Relaxed surfaces of Ca3GaO (Pm-3m)

Miller indices refer to the conventional cell with roughly a = 4.8 Å. A slab's termination, or an adsorbate's site, needn't be the most stable one. Unless it was free, the lattice is the bulk crystal's, which may come from another functional.

A (100) slab (12 Ca, 4 Ga and 4 O atoms), relaxed in RPBE with the first 10 atoms held:
20
Lattice="4.8855 0 0 0 4.8855 0 0 0 31.974" pbc="T T F"
Ga 0 0 12.354
Ca 2.443 2.443 12.354
Ca 2.443 0 14.776
Ca 0 2.443 14.776
O 2.443 2.443 14.776
Ga 0 0 17.198
Ca 2.443 2.443 17.198
Ca 2.443 0 19.62
Ca 0 2.443 19.62
O 2.443 2.443 19.62
Ca 2.443 2.443 7.513
Ga 0 0 7.917
O 2.443 2.443 9.921
Ca 2.443 0 9.991
Ca 0 2.443 9.991
Ca 2.443 2.443 22.025
Ga 0 0 22.168
Ca 2.443 0 24.372
Ca 0 2.443 24.372
O 2.443 2.443 24.365
